Relaxed crystal structures

V6SiC3 (P21/m), relaxed in r2SCAN:
{"group": "P2_1/m", "cell": {"a": 8.692, "b": 2.986, "c": 8.789, "beta": 108.61}, "sites": [["V", "2e", 0.012, 0.25, 0.3831], ["V", "2e", 0.1171, 0.25, 0.9517], ["V", "2e", 0.3478, 0.25, 0.533], ["V", "2e", 0.5802, 0.25, 0.9209], ["V", "2e", 0.7053, 0.25, 0.2477], ["V", "2e", 0.8049, 0.25, 0.7442], ["Si", "2e", 0.4335, 0.25, 0.2997], ["C", "2e", 0.039, 0.25, 0.152], ["C", "2e", 0.3421, 0.25, 0.9162], ["C", "2e", 0.8335, 0.25, 0.5075]]}

Ca2AgSi2 (C2/m), relaxed in r2SCAN:
{"group": "C2/m", "cell": {"a": 10.705, "b": 4.433, "c": 10.592, "beta": 118.67}, "sites": [["Ca", "4i", 0.0162, 0, 0.3279], ["Ca", "4i", 0.1898, 0, 0.106], ["Ag", "4i", 0.2692, 0, 0.6495], ["Si", "4i", 0.3744, 0, 0.4398], ["Si", "4i", 0.4862, 0, 0.1067]]}

LaMgPdSi2 (I-4m2), relaxed in r2SCAN:
{"group": "I-4m2", "cell": {"a": 4.223, "c": 10.841}, "sites": [["La", "2a", 0, 0, 0], ["Mg", "2c", 0, 0.5, 0.25], ["Pd", "2d", 0, 0.5, 0.75], ["Si", "4e", 0, 0, 0.3902]]}

LaMgPdSi2 (P4/nmm), relaxed in r2SCAN:
{"group": "P4/nmm", "origin": 2, "cell": {"a": 4.348, "c": 10.624}, "sites": [["La", "2c", 0.25, 0.25, 0.7272], ["Mg", "2a", 0.75, 0.25, 0], ["Pd", "2c", 0.25, 0.25, 0.3918], ["Si", "2c", 0.25, 0.25, 0.1589], ["Si", "2b", 0.75, 0.25, 0.5]]}

NbW4Si10 (I4/mmm), relaxed in r2SCAN:
{"group": "I4/mmm", "cell": {"a": 3.219, "c": 39.461}, "sites": [["Nb", "2a", 0, 0, 0], ["W", "4e", 0, 0, 0.2006], ["W", "4e", 0, 0, 0.3982], ["Si", "4e", 0, 0, 0.0683], ["Si", "4e", 0, 0, 0.1341], ["Si", "4e", 0, 0, 0.2668], ["Si", "4e", 0, 0, 0.3322], ["Si", "4e", 0, 0, 0.4652]]}

NbW4Si10 (I4/mmm), relaxed in PBEsol:
{"group": "I4/mmm", "cell": {"a": 3.209, "c": 39.493}, "sites": [["Nb", "2a", 0, 0, 0], ["W", "4e", 0, 0, 0.2006], ["W", "4e", 0, 0, 0.3983], ["Si", "4e", 0, 0, 0.0681], ["Si", "4e", 0, 0, 0.1341], ["Si", "4e", 0, 0, 0.2667], ["Si", "4e", 0, 0, 0.3324], ["Si", "4e", 0, 0, 0.4653]]}
